Relaxed structures from a DFT study of these cases:
- bulk wurtzite Al0.67Sc0.33N; ordered alloy with zigzag chains of the rarer cation, stress-free
- bulk CsCl-type RhAl; stress-free
- a shorted capacitor of wurtzite Al0.67Sc0.33N (0001) between Rh-ended RhAl(001) electrodes; 8 cation planes thick, ordered alloy with zigzag chains of the rarer cation, CsCl-type RhAl strained to fit the film, abrupt single-domain model

They can include metastable forms, forms that only their symmetry keeps from distorting, and reference structures, such as a clean host or a free molecule. Many lattices were held, and may come from another functional. Learned potentials proposed many of the starting structures, and made any amorphous part.

An electrode's bulk crystal (RhAl), relaxed in r2SCAN+rVV10 with the lattice free:
{"group": "Pm-3m", "cell": {"a": 2.975}, "sites": [["Al", "1b", 0.5, 0.5, 0.5], ["Rh", "1a", 0, 0, 0]]}

A periodic stack of film and electrode (78 Al, 72 N, 40 Rh and 24 Sc atoms), relaxed in r2SCAN+rVV10 with its third lattice vector free:
214
Lattice="5.6364 0 0 -2.8182 14.7152 0 -1.434 -6.5381 30.7748" pbc="T T T"
Al 2.801 1.778 0.021
Al -0.017 3.393 0.01
Al 2.857 11.682 0.013
Al 0.039 13.157 0.008
N 2.882 1.91 1.917
N 0.069 3.281 1.909
N 0.096 6.833 1.863
N 2.887 8.153 1.855
N 2.93 11.772 1.9
N 0.117 13.046 1.9
N -0.147 0.164 2.144
N 2.657 5.041 2.13
N -0.147 9.937 2.116
Sc 1.953 9.969 2.323
Sc 1.949 0.109 2.367
Sc -0.878 5.063 2.374
Al 4.665 1.838 2.489
Al 1.844 3.354 2.491
Al 1.852 6.734 2.482
Al -0.965 8.26 2.452
Al -0.938 11.625 2.476
Al 1.877 13.188 2.49
N -1.048 8.153 4.341
N 4.589 1.941 4.374
N 1.772 3.262 4.375
N 1.773 6.84 4.363
N -1.025 11.73 4.365
N 1.791 13.075 4.375
N 2.027 9.953 4.543
N 2.022 0.135 4.582
N -0.804 5.056 4.571
Sc -0.076 0.152 4.813
Sc 2.737 5.051 4.82
Sc -0.066 9.937 4.795
Al 2.817 1.825 4.947
Al -0.003 3.375 4.949
Al 0 6.734 4.948
Al 2.823 8.275 4.94
Al 2.832 11.629 4.937
Al 0.013 13.167 4.95
N 2.893 1.932 6.836
N 0.074 3.276 6.834
N 0.083 6.84 6.834
N 2.903 8.171 6.83
N -2.735 11.729 6.825
N 0.083 13.065 6.836
N -0.16 0.146 7.029
N 2.662 5.056 7.026
N -0.149 9.946 7.014
Sc 1.933 0.139 7.271
Sc -0.887 5.059 7.295
Sc 1.934 9.95 7.293
Al 4.681 -1.543 7.399
Al -0.962 1.83 7.403
Al 1.853 3.378 7.403
Al 1.86 6.734 7.414
Al -0.958 8.278 7.414
Al -0.958 11.619 7.397
N 4.605 -1.649 9.289
N -1.036 1.935 9.29
N 1.775 3.279 9.287
N 1.789 6.832 9.306
N -1.03 8.177 9.306
N -1.039 11.72 9.284
N 2.008 0.141 9.477
N -0.804 5.065 9.504
N 2.015 9.941 9.504
Sc -0.082 0.143 9.743
Al 2.817 -1.545 9.837
Al 2.814 1.829 9.837
Sc 2.747 5.049 9.773
Sc -0.068 9.955 9.781
Al 0.001 3.381 9.868
Al 0.013 6.739 9.888
Al 2.832 8.269 9.89
Al -2.813 11.621 9.869
N 2.887 -1.649 11.713
N 2.885 1.932 11.711
N 0.076 3.285 11.754
N 0.103 6.846 11.783
N 2.921 8.16 11.784
N -2.74 11.714 11.756
N -0.171 0.141 11.972
N 2.676 5.04 11.99
N -0.139 9.962 12.002
Sc 1.954 0.142 12.181
Sc -0.87 5.068 12.248
Al 4.647 -1.569 12.309
Al -0.99 1.852 12.305
Al 1.856 3.351 12.331
Sc 1.951 9.934 12.257
Al -0.962 11.65 12.339
Al 1.877 6.722 12.37
Al -0.942 8.279 12.373
N 1.763 -2.941 14.219
N 4.544 -1.701 14.187
N -1.092 1.981 14.181
N 1.766 3.227 14.209
N 1.814 6.804 14.264
N -1.006 8.194 14.267
N 2.035 0.142 14.366
Sc -0.096 0.142 14.488
N -0.781 5.101 14.483
N 2.037 9.897 14.5
Sc 2.744 4.985 14.7
Sc -0.077 10.013 14.7
Al -0.006 -3.086 14.788
Al 2.8 -1.509 14.838
Al 2.801 1.796 14.833
Al -0.004 3.369 14.772
Al 0.045 6.774 14.849
Al -2.773 8.219 14.854
N -0.26 0.141 16.508
N 0.039 3.257 16.628
N 0.036 -2.978 16.651
N 2.847 -1.587 16.783
N 2.848 1.879 16.776
N 0.156 6.944 16.772
N -2.664 8.052 16.78
N 2.648 4.922 16.869
N -0.175 10.076 16.872
Al -0.941 1.752 17.15
Sc -0.869 5.089 17.104
Sc 1.94 9.899 17.103
Al -0.943 -1.464 17.156
Sc 1.687 0.15 17.218
Al 1.898 6.575 17.319
Al -0.917 8.417 17.312
Al 1.758 -3.005 17.376
Al 1.75 3.293 17.375
Rh 3.072 -1.37 19.204
Rh 3.076 1.671 19.201
Rh 3.036 4.633 19.199
Rh 0.281 7.428 19.228
Rh -2.541 7.588 19.228
Rh 0.214 10.385 19.2
Rh 0.295 -1.347 19.331
Rh 0.299 1.654 19.326
Rh 0.28 4.54 19.345
Rh -2.547 10.483 19.346
Al -1.14 0.155 20.629
Al -1.165 -2.798 20.677
Al 1.691 -2.786 20.725
Al 1.687 0.155 20.664
Al -1.161 3.106 20.673
Al 1.694 3.093 20.723
Al -1.154 6.042 20.666
Al 1.688 6.041 20.706
Al -1.132 8.977 20.701
Al 1.662 8.974 20.667
Rh 3.087 -4.27 22.236
Rh 3.091 -1.311 22.237
Rh 3.094 1.62 22.227
Rh -2.549 4.578 22.239
Rh 0.27 7.509 22.248
Rh 0.263 -4.269 22.299
Rh 0.264 -1.317 22.298
Rh 0.266 1.625 22.299
Rh 0.264 4.575 22.303
Rh -2.548 7.514 22.253
Al -1.139 -2.797 23.774
Al 1.672 -2.794 23.771
Al -1.134 0.16 23.774
Al 1.669 0.16 23.769
Al -1.137 3.1 23.773
Al 1.674 3.1 23.766
Al -1.137 6.043 23.789
Al 1.677 6.041 23.789
Al -1.141 8.982 23.785
Al 1.678 8.979 23.789
Rh 0.269 -4.274 25.31
Rh 3.084 -4.252 25.28
Rh 0.265 -1.329 25.288
Rh 3.08 -1.318 25.267
Rh 0.268 1.649 25.302
Rh 3.082 1.632 25.252
Rh -2.548 4.556 25.277
Rh 0.274 4.576 25.324
Rh -2.546 7.502 25.308
Rh 0.271 7.527 25.292
Al 1.692 0.146 26.828
Al -1.167 0.162 26.797
Al -1.146 -2.772 26.855
Al 1.683 -2.759 26.88
Al -1.137 3.1 26.89
Al 1.688 3.093 26.887
Al -1.129 6.018 26.863
Al 1.693 6.032 26.871
Al -3.944 8.977 26.913
Al -1.135 8.988 26.894
Rh -2.538 1.613 28.227
Rh 3.1 -4.301 28.259
Rh 0.274 -4.101 28.301
Rh 3.115 -1.331 28.298
Rh 0.249 -1.188 28.267
Rh 0.26 1.524 28.269
Rh -2.518 4.661 28.266
Rh 0.29 7.355 28.271
Rh 0.308 4.39 28.412
Rh -2.503 7.62 28.358
N 0.316 0.257 30.074
N 0.317 -3.313 30.247
N 0.381 6.608 30.219
N 3.13 -4.578 30.283
N -2.488 1.611 30.255
N -2.434 5.158 30.256
N 0.587 -6.449 30.501
N -2.253 -1.488 30.471
N 0.594 3.472 30.51
Sc 4.161 -6.33 30.701
Sc 1.324 -1.531 30.714
Al -1.443 0.165 30.743
Al 1.371 1.744 30.734
Sc -1.482 3.377 30.667
